Relaxed structures: F-43m TiPtGe(110) on Fm-3m GeTe(110)

1 cell of TiPtGe(110) on 1 of GeTe(110), with [1-10] along [1-10]; the film is strained by +0.1% and +0.1% in the plane and −0.1% along its normal. The learned potential PET-MAD placed the film on the substrate, for up to three pairs of terminations. DFT then relaxed up to 6 Å on each side of the interface, with the rest of the substrate held and the rest of the film rigid, and the same atoms of each slab alone.

The interface (22 Ge, 11 Pt, 11 Te and 11 Ti atoms), relaxed in r2SCAN+rVV10:
55
Lattice="4.2036 0 0 0 5.9447 0 0 0 57.6" pbc="T T F"
Te 0.003 2.885 6.561
Ge 0.003 0.172 6.854
Ge 2.106 3.04 8.448
Te 2.105 5.878 8.69
Te 0 2.919 10.891
Ge 0.002 0.193 10.974
Te 2.102 0 12.927
Ge 2.102 2.972 12.927
Ge 0 0 15.029
Te 0 2.972 15.029
Te 2.102 0 17.13
Ge 2.102 2.972 17.13
Ge 0 0 19.232
Te 0 2.972 19.232
Te 2.102 0 21.334
Ge 2.102 2.972 21.334
Te 0.029 2.923 23.518
Ge 4.104 0.059 23.608
Ge 2.092 3.124 25.438
Te 2.041 5.875 25.584
Te 0.214 2.802 27.94
Ge 3.776 0.127 28.096
Ti 2.294 2.837 29.944
Ge 2.229 0.015 30.087
Pt 0.184 4.459 30.145
Ti 0.181 0 32.156
Pt 2.286 1.506 32.16
Ge 0.185 2.961 32.155
Ti 2.286 2.981 34.246
Pt 0.185 4.461 34.246
Ge 2.286 0.005 34.251
Ti 0.185 0.007 36.34
Pt 2.287 1.493 36.34
Ge 0.184 2.975 36.342
Ge 2.286 0.003 38.439
Ti 2.287 2.98 38.437
Pt 0.186 4.466 38.437
Ti 0.185 0.007 40.534
Pt 2.287 1.493 40.534
Ge 0.184 2.975 40.536
Ge 2.286 0.003 42.632
Ti 2.287 2.98 42.631
Pt 0.186 4.466 42.631
Ti 0.185 0.007 44.727
Pt 2.287 1.493 44.727
Ge 0.184 2.975 44.729
Ti 2.286 2.979 46.807
Pt 0.183 4.458 46.822
Ge 2.285 5.941 46.809
Ti 0.184 0.021 48.924
Pt 2.284 1.504 48.887
Ge 0.184 2.952 48.885
Pt 0.183 4.48 50.873
Ti 2.287 3 50.951
Ge 2.281 5.93 51.037

The strained slab of F-43m TiPtGe(110) alone (11 Ge, 11 Pt and 11 Ti atoms), relaxed in r2SCAN+rVV10:
33
Lattice="4.2036 0 0 0 5.9447 0 0 0 34.56" pbc="T T F"
Ti 2.288 2.921 6.845
Ge 2.287 5.939 6.758
Pt 0.186 4.412 6.932
Ti 0.186 0.014 8.871
Pt 2.288 1.514 8.918
Ge 0.186 2.945 8.922
Ti 2.288 2.986 11
Pt 0.186 4.456 10.994
Ge 2.288 5.94 10.994
Ti 0.187 0.002 13.086
Pt 2.289 1.488 13.086
Ge 0.186 2.97 13.088
Ti 2.289 2.974 15.183
Pt 0.188 4.46 15.183
Ge 2.288 5.942 15.185
Ti 0.187 0.002 17.28
Pt 2.289 1.488 17.28
Ge 0.186 2.97 17.281
Ti 2.289 2.974 19.376
Pt 0.188 4.46 19.376
Ge 2.288 5.942 19.378
Ti 0.187 0.002 21.473
Pt 2.289 1.488 21.473
Ge 0.186 2.97 21.475
Ti 2.288 2.974 23.553
Pt 0.185 4.453 23.568
Ge 2.287 5.936 23.555
Pt 2.286 1.499 25.633
Ge 0.186 2.947 25.631
Ti 0.186 0.016 25.67
Pt 0.185 4.474 27.619
Ti 2.289 2.995 27.697
Ge 2.283 5.925 27.782
